Relaxed crystal structures

TeSeO4 (Cc), relaxed in r2SCAN+rVV10:
{"group": "Ia", "cell": {"a": 4.327, "b": 13.894, "c": 6.98, "beta": 116.23}, "sites": [["Te", "4a", 0, 0.0981, 0], ["Se", "4a", 0.9301, 0.1647, 0.4387], ["O", "4a", 0.4396, 0.0513, 0.063], ["O", "4a", 0.2119, 0.2357, 1.0314], ["O", "4a", 1.1578, 0.1081, 0.3122], ["O", "4a", 0.0662, 0.098, 0.6535]]}

WTeO5 (P21), relaxed in r2SCAN+rVV10:
{"group": "P2_1", "cell": {"a": 5.397, "b": 4.91, "c": 8.259, "beta": 108.27}, "sites": [["W", "2a", 0.2483, 0.03, 0.0067], ["Te", "2a", 0.1433, 0.3, 0.3975], ["O", "2a", 0.3214, 0.1212, 0.2299], ["O", "2a", 0.8396, 0.3259, 0.2133], ["O", "2a", 0.9336, 0.1906, 0.9295], ["O", "2a", 0.4403, 0.2796, 0.9389], ["O", "2a", 0.0881, 0.9405, 0.4585]]}

MoTeO5 (P21), relaxed in r2SCAN+rVV10:
{"group": "P2_1", "cell": {"a": 5.562, "b": 4.888, "c": 8.047, "beta": 107.87}, "sites": [["Mo", "2a", 0.2521, 0.045, -0.0018], ["Te", "2a", 0.136, 0.3057, 0.3917], ["O", "2a", 0.3268, 0.1332, 0.2266], ["O", "2a", 0.8422, 0.2855, 0.2016], ["O", "2a", 0.9631, 0.2134, 0.9145], ["O", "2a", 0.4578, 0.248, 0.923], ["O", "2a", 0.1054, 0.9508, 0.4723]]}

WTeO5 (P21), no spin, relaxed in r2SCAN+rVV10:
{"group": "P2_1", "cell": {"a": 5.462, "b": 4.812, "c": 8.042, "beta": 104.5}, "sites": [["W", "2a", 0.264, 0.94, 0.0302], ["Te", "2a", 0.1228, 0.3956, 0.3773], ["O", "2a", 0.3121, 0.1503, 0.2207], ["O", "2a", 0.8319, 0.2986, 0.2094], ["O", "2a", -0.0374, 0.1994, 0.9155], ["O", "2a", 0.4585, 0.2273, 0.9226], ["O", "2a", 0.1327, 1.0615, 0.5016]]}

WTeO5 (P21), relaxed in r2SCAN+rVV10:
{"group": "P2_1", "cell": {"a": 5.462, "b": 4.813, "c": 8.044, "beta": 104.51}, "sites": [["W", "2a", 0.2641, 0.94, 0.0302], ["Te", "2a", 0.1228, 0.3953, 0.3773], ["O", "2a", 0.312, 0.1502, 0.2206], ["O", "2a", 0.8318, 0.2987, 0.2094], ["O", "2a", 0.9622, 0.1989, 0.9156], ["O", "2a", 0.4581, 0.2277, 0.9226], ["O", "2a", 0.1326, 0.0611, 0.5014]]}

WTeO5 (P21), relaxed in r2SCAN:
{"group": "P2_1", "cell": {"a": 5.458, "b": 4.96, "c": 8.338, "beta": 105.19}, "sites": [["W", "2a", 0.2504, 0.03, 0.006], ["Te", "2a", 0.1294, 0.3295, 0.3852], ["O", "2a", 0.3089, 0.1267, 0.2217], ["O", "2a", 0.8343, 0.3295, 0.2122], ["O", "2a", 0.9558, 0.2095, 0.9317], ["O", "2a", 0.4627, 0.2595, 0.941], ["O", "2a", 0.0915, 0.9824, 0.4664]]}

MoTeO5 (Pc), no spin, relaxed in r2SCAN+rVV10:
{"group": "Pa", "cell": {"a": 7.578, "b": 6.512, "c": 3.961, "beta": 89.79}, "sites": [["Mo", "2a", 0.02, -0.0074, 0.07], ["Te", "2a", 0.2414, 0.4721, -0.038], ["O", "2a", -0.0006, -0.0022, 0.5017], ["O", "2a", 0.2454, 0.935, 0.0139], ["O", "2a", 0.043, 0.2787, -0.0173], ["O", "2a", 0.438, 0.2778, 0.9826], ["O", "2a", 0.2439, 0.4382, 0.4783]]}

WTeO5 (Cc), relaxed in r2SCAN+rVV10:
{"group": "Cc", "cell": {"a": 8.26, "b": 6.577, "c": 7.544, "beta": 110.77}, "sites": [["W", "4a", 0.01, 0.5074, 0.024], ["Te", "4a", 0.022, 0.0302, 0.2641], ["O", "4a", -0.0013, 0.572, 0.2485], ["O", "4a", 0.0426, 0.2165, 0.0774], ["O", "4a", 0.9518, 0.2198, 0.4139], ["O", "4a", 0.2601, 0.0566, 0.4119], ["O", "4a", 0.7327, 0.0497, 0.0741]]}

WTeO5 (P2/c), relaxed in r2SCAN+rVV10:
{"group": "P2/c", "cell": {"a": 6.539, "b": 4.015, "c": 9.886, "beta": 129.81}, "sites": [["W", "2e", 0, 0.2042, 0.25], ["Te", "2f", 0.5, 0.828, 0.25], ["O", "2e", 0, 0.6416, 0.25], ["O", "4g", 0.191, 0.1281, 0.4886], ["O", "4g", 0.3274, 0.1494, 0.2871]]}

MoTeO5 (P21), no spin, relaxed in r2SCAN+rVV10:
{"group": "P2_1", "cell": {"a": 5.528, "b": 4.82, "c": 7.934, "beta": 104.37}, "sites": [["Mo", "2a", 0.2664, 0.93, 0.0352], ["Te", "2a", 0.1189, 0.4031, 0.3758], ["O", "2a", 0.3089, 0.1684, 0.2126], ["O", "2a", 0.8301, 0.3015, 0.2081], ["O", "2a", 0.9577, 0.2065, 0.9071], ["O", "2a", 0.4595, 0.2339, 0.9143], ["O", "2a", 0.1308, 0.0643, 0.4984]]}

WTeO5 (P21), relaxed in r2SCAN+rVV10:
{"group": "P2_1", "cell": {"a": 5.405, "b": 5.271, "c": 6.82, "beta": 99.18}, "sites": [["W", "2a", 0.1484, 0, 0.1805], ["Te", "2a", 0.3413, 0.0476, 0.7314], ["O", "2a", 0.0352, 0.7646, 0.9338], ["O", "2a", 0.1314, 0.3414, 0.7248], ["O", "2a", 0.2795, 0.1516, 0.4067], ["O", "2a", 0.3469, 0.6877, 0.2749], ["O", "2a", 0.401, 0.0779, 0.0274]]}

MoTeO5 (P21), relaxed in r2SCAN+rVV10:
{"group": "P2_1", "cell": {"a": 5.527, "b": 4.82, "c": 7.939, "beta": 104.39}, "sites": [["Mo", "2a", 0.2665, 0.93, 0.0352], ["Te", "2a", 0.119, 0.4019, 0.3758], ["O", "2a", 0.3089, 0.1684, 0.2126], ["O", "2a", 0.8298, 0.3018, 0.208], ["O", "2a", 0.9574, 0.2062, 0.9072], ["O", "2a", 0.4591, 0.2344, 0.9143], ["O", "2a", 0.1304, 0.0625, 0.4977]]}

MoTeO5 (P21), relaxed in r2SCAN+rVV10:
{"group": "P2_1", "cell": {"a": 5.486, "b": 5.097, "c": 7.126, "beta": 100.56}, "sites": [["Mo", "2a", 0.141, 0.01, 0.1953], ["Te", "2a", 0.3523, 0.0358, 0.7776], ["O", "2a", 0.0332, 0.7774, 0.9262], ["O", "2a", 0.1284, 0.3328, 0.7309], ["O", "2a", 0.2716, 0.1561, 0.4053], ["O", "2a", 0.3515, 0.6892, 0.2529], ["O", "2a", 0.4054, 0.1073, 0.0462]]}

MoTeO5 (C2), relaxed in r2SCAN+rVV10:
{"group": "C2", "cell": {"a": 13.957, "b": 4.72, "c": 5.641, "beta": 96.38}, "sites": [["Mo", "4c", 0.141, 0, 0.3512], ["Te", "4c", 0.1476, 0.5113, 0.8287], ["O", "4c", 0.0525, 0.7545, 0.2991], ["O", "4c", 0.1042, 0.1978, 0.6111], ["O", "4c", 0.11, 0.2427, 0.1143], ["O", "4c", 0.217, 0.7055, 0.5854], ["O", "4c", 0.2308, 0.8166, 0.1224]]}
